Relaxed structures: Pnma Sb2Se3(100) on Pnma LaRhO3(001)

2 cells of Sb2Se3(100) on 2 of LaRhO3(001), with [010] along [010]; the film is strained by −1.3% and −1.7% in the plane and +1.6% along its normal. The learned potential PET-MAD placed the film on the substrate, for up to three pairs of terminations. DFT then relaxed up to 6 Å on each side of the interface, with the rest of the substrate held and the rest of the film rigid, and the same atoms of each slab alone.

The interface (32 La, 96 O, 32 Rh, 32 Sb and 48 Se atoms), relaxed in r2SCAN+rVV10:
240
Lattice="0 7.8813 0 -11.4416 0 0 0 0 60.48" pbc="T T F"
O -10.459 4.111 7.2
O -4.739 4.111 7.2
O -10.457 7.739 7.198
O -4.736 7.739 7.198
O -8.714 1.978 7.714
O -2.994 1.978 7.714
La -11.158 1.984 8.016
La -5.437 1.984 8.016
La -5.902 5.925 8
La -0.182 5.925 8
Rh -8.765 0.033 8.215
Rh -3.044 0.033 8.215
Rh -8.765 3.927 8.218
Rh -3.044 3.927 8.218
O -8.373 5.92 8.416
O -2.652 5.92 8.416
O -6.889 0.377 9.168
O -1.168 0.377 9.168
O -6.898 3.576 9.172
O -1.177 3.576 9.172
O -9.692 0.349 9.93
O -3.971 0.349 9.93
O -9.725 3.548 9.906
O -4.004 3.548 9.906
O -11.274 5.913 10.294
O -5.553 5.913 10.294
Rh -5.729 0.002 10.845
Rh -0.008 0.002 10.845
La -8.179 1.971 10.767
La -2.458 1.971 10.767
Rh -5.732 3.942 10.846
Rh -0.012 3.942 10.846
La -8.88 5.909 10.892
La -3.159 5.909 10.892
O -5.847 1.973 11.41
O -0.127 1.973 11.41
O -7.443 4.339 11.939
O -1.722 4.339 11.939
O -7.435 7.477 11.942
O -1.714 7.477 11.942
O -10.296 4.331 12.538
O -4.575 4.331 12.538
O -10.296 7.491 12.538
O -4.575 7.491 12.538
O -8.712 1.97 13.079
O -2.991 1.97 13.079
La -6.068 5.911 13.533
La -0.347 5.911 13.533
Rh -8.581 0 13.616
Rh -2.86 0 13.616
Rh -8.581 3.941 13.616
Rh -2.86 3.941 13.616
La -11.094 1.97 13.698
La -5.374 1.97 13.698
O -8.45 5.911 14.152
O -2.73 5.911 14.152
O -6.867 0.39 14.693
O -1.146 0.39 14.693
O -6.867 3.55 14.693
O -1.146 3.55 14.693
O -9.727 0.39 15.295
O -4.006 0.39 15.295
O -9.727 3.55 15.295
O -4.006 3.55 15.295
O -11.311 5.911 15.836
O -5.59 5.911 15.836
La -8.234 1.97 16.29
La -2.513 1.97 16.29
Rh -5.721 0 16.372
Rh 0 0 16.372
Rh -5.721 3.941 16.372
Rh 0 3.941 16.372
La -8.928 5.911 16.455
La -3.208 5.911 16.455
O -5.851 1.97 16.909
O -0.131 1.97 16.909
O -7.435 4.331 17.45
O -1.715 4.331 17.45
O -7.435 7.491 17.45
O -1.715 7.491 17.45
O -10.296 4.331 18.052
O -4.575 4.331 18.052
O -10.296 7.491 18.052
O -4.575 7.491 18.052
O -8.712 1.97 18.592
O -2.991 1.97 18.592
La -6.068 5.911 19.046
La -0.347 5.911 19.046
Rh -8.581 0 19.129
Rh -2.86 0 19.129
Rh -8.581 3.941 19.129
Rh -2.86 3.941 19.129
La -11.094 1.97 19.212
La -5.374 1.97 19.212
O -8.45 5.911 19.666
O -2.73 5.911 19.666
O -6.867 0.39 20.207
O -1.146 0.39 20.207
O -6.867 3.55 20.207
O -1.146 3.55 20.207
O -9.727 0.39 20.808
O -4.006 0.39 20.808
O -9.727 3.55 20.808
O -4.006 3.55 20.808
O -11.311 5.911 21.349
O -5.59 5.911 21.349
La -8.234 1.97 21.803
La -2.513 1.97 21.803
Rh -5.721 0 21.886
Rh 0 0 21.886
Rh -5.721 3.941 21.886
Rh 0 3.941 21.886
La -8.928 5.911 21.969
La -3.208 5.911 21.969
O -5.851 1.97 22.423
O -0.131 1.97 22.423
O -7.435 4.331 22.964
O -1.715 4.331 22.964
O -7.435 7.491 22.964
O -1.715 7.491 22.964
O -4.561 4.339 23.546
O -4.559 7.482 23.546
O -10.295 4.327 23.562
O -10.295 7.497 23.563
O -8.698 1.972 24.102
O -3 1.972 24.117
Rh -2.855 0.006 24.632
Rh -2.856 3.939 24.632
La -6.017 5.911 24.588
La -0.314 5.912 24.557
Rh -8.594 0.003 24.662
La -5.368 1.971 24.708
Rh -8.595 3.941 24.661
La -11.059 1.973 24.751
O -2.711 5.913 25.148
O -8.424 5.912 25.211
O -6.823 0.299 25.535
O -6.834 3.625 25.543
O -1.162 0.396 25.702
O -1.162 3.552 25.701
O -4.039 0.339 26.297
O -9.761 0.409 26.34
O -9.765 3.541 26.338
O -4.042 3.612 26.296
O -11.339 5.918 26.89
O -5.486 5.918 27.092
Rh -5.916 0.031 27.248
La -2.616 1.977 27.232
Rh -5.917 3.926 27.245
La -3.065 5.919 27.412
Rh -0.11 3.973 27.456
La -8.812 5.922 27.519
Rh -0.109 7.863 27.457
La -8.391 1.981 27.656
O -5.909 1.978 27.738
O -0.26 1.978 27.987
O -7.569 4.12 28.285
O -7.568 7.724 28.288
O -1.881 4.135 28.419
O -1.879 7.701 28.42
Se -10.512 4.077 29.693
Se -10.512 7.764 29.695
Sb -0.703 1.981 30.119
Sb -0.956 5.923 30.506
Se -7.405 5.92 30.707
Se -7.387 1.98 30.752
Se -2.832 0.014 31.825
Se -2.833 3.947 31.828
Sb -8.341 3.966 32.234
Sb -8.34 7.875 32.234
Se -11.253 1.979 32.834
Sb -4.783 1.982 32.85
Sb -4.67 5.924 32.809
Se -11.242 5.921 32.888
Se -6.344 0.024 34.009
Se -6.342 3.938 34.009
Sb -1.446 0.049 34.076
Sb -1.442 3.907 34.076
Se -3.385 1.981 35.015
Se -3.372 5.921 35.019
Se -9.219 0.014 35.925
Se -9.219 3.954 35.925
Sb -7.422 2.002 36.727
Sb -7.422 5.943 36.727
Se -0.688 1.986 36.925
Se -0.688 5.926 36.925
Se -5.494 0.012 37.863
Se -5.494 3.953 37.863
Sb -10.757 0.015 38.125
Sb -10.757 3.956 38.125
Sb -3.208 1.995 38.846
Sb -3.208 5.936 38.846
Se -8.493 1.993 39.105
Se -8.493 5.934 39.105
Se -1.852 0.024 40.056
Se -1.852 3.964 40.056
Sb -6.55 0.01 40.251
Sb -6.55 3.951 40.251
Se -4.755 1.996 41.046
Se -4.755 5.937 41.046
Se -10.479 0.033 42.017
Se -10.479 3.974 42.017
Sb -0.832 1.986 42.822
Sb -0.832 5.927 42.822
Se -7.564 1.987 43.016
Se -7.564 5.928 43.016
Se -2.771 0.025 43.959
Se -2.771 3.966 43.959
Sb -8.935 0.022 44.212
Sb -8.935 3.963 44.212
Sb -5.048 1.992 44.941
Sb -5.048 5.933 44.941
Se -11.205 1.977 45.201
Se -11.205 5.918 45.201
Se -6.408 0.021 46.145
Se -6.408 3.962 46.145
Sb -1.704 0.02 46.338
Sb -1.704 3.961 46.338
Se -3.498 1.98 47.137
Se -3.498 5.921 47.137
Se -9.219 0.014 48.108
Se -9.219 3.954 48.108
Sb -7.393 1.984 48.953
Sb -7.393 5.924 48.953
Se -0.743 1.982 49.181
Se -0.743 5.923 49.181
Se -5.479 0.01 50.08
Se -5.479 3.951 50.08
Sb -10.703 0.013 50.307
Sb -10.703 3.954 50.307
Se -8.546 1.979 51.274
Sb -2.989 1.985 51.257
Se -8.546 5.92 51.274
Sb -2.989 5.926 51.257
Sb -6.472 0.015 52.459
Se -1.731 0.012 52.518
Sb -6.472 3.956 52.459
Se -1.731 3.953 52.518
Se -4.79 1.984 53.365
Se -4.79 5.925 53.365

The strained slab of Pnma Sb2Se3(100) alone (32 Sb and 48 Se atoms), relaxed in r2SCAN+rVV10:
80
Lattice="0 7.8813 0 -11.4416 0 0 0 0 38.4" pbc="T T F"
Se -10.45 0.001 7.404
Se -10.45 3.941 7.405
Se -7.406 1.97 8.243
Se -7.406 5.911 8.244
Sb -0.694 1.972 8.294
Sb -0.691 5.913 8.292
Sb -8.652 0.001 9.513
Se -2.749 -0.001 9.484
Sb -8.65 3.941 9.514
Se -2.749 3.94 9.484
Sb -4.923 1.971 10.444
Sb -4.925 5.912 10.445
Se -11.156 1.971 10.672
Se -11.156 5.912 10.671
Se -6.405 0 11.561
Se -6.405 3.94 11.56
Sb -1.623 3.939 11.815
Sb -1.618 7.879 11.812
Se -3.462 1.97 12.645
Se -3.462 5.911 12.645
Se -9.175 0.011 13.576
Se -9.175 3.951 13.576
Sb -7.378 1.999 14.378
Sb -7.378 5.94 14.378
Se -0.644 1.983 14.577
Se -0.644 5.923 14.577
Se -5.45 0.009 15.515
Se -5.45 3.95 15.515
Sb -10.713 0.012 15.777
Sb -10.713 3.953 15.777
Sb -3.164 1.992 16.497
Sb -3.164 5.932 16.497
Se -8.449 1.99 16.756
Se -8.449 5.93 16.756
Se -1.808 0.021 17.708
Se -1.808 3.961 17.708
Sb -6.506 0.007 17.903
Sb -6.506 3.948 17.903
Se -4.712 1.993 18.698
Se -4.712 5.934 18.698
Se -10.435 0.03 19.669
Se -10.435 3.971 19.669
Sb -0.788 1.983 20.474
Sb -0.788 5.924 20.474
Se -7.521 1.984 20.667
Se -7.521 5.925 20.667
Se -2.727 0.022 21.611
Se -2.727 3.963 21.611
Sb -8.892 0.019 21.864
Sb -8.892 3.96 21.864
Sb -5.004 1.989 22.592
Sb -5.004 5.929 22.592
Se -11.161 1.974 22.853
Se -11.161 5.915 22.853
Se -6.364 0.018 23.797
Se -6.364 3.959 23.797
Sb -1.66 0.017 23.99
Sb -1.66 3.958 23.99
Se -3.454 1.977 24.788
Se -3.454 5.918 24.788
Se -9.175 0.011 25.76
Se -9.175 3.951 25.76
Sb -7.349 1.981 26.605
Sb -7.349 5.921 26.605
Se -0.699 1.979 26.833
Se -0.699 5.92 26.833
Se -5.436 0.007 27.731
Se -5.436 3.948 27.731
Sb -10.659 0.01 27.959
Sb -10.659 3.951 27.959
Se -8.502 1.976 28.925
Sb -2.945 1.982 28.909
Se -8.502 5.917 28.925
Sb -2.945 5.923 28.909
Sb -6.428 0.012 30.111
Sb -6.428 3.953 30.111
Se -1.687 0.009 30.169
Se -1.687 3.949 30.169
Se -4.746 1.981 31.017
Se -4.746 5.922 31.017
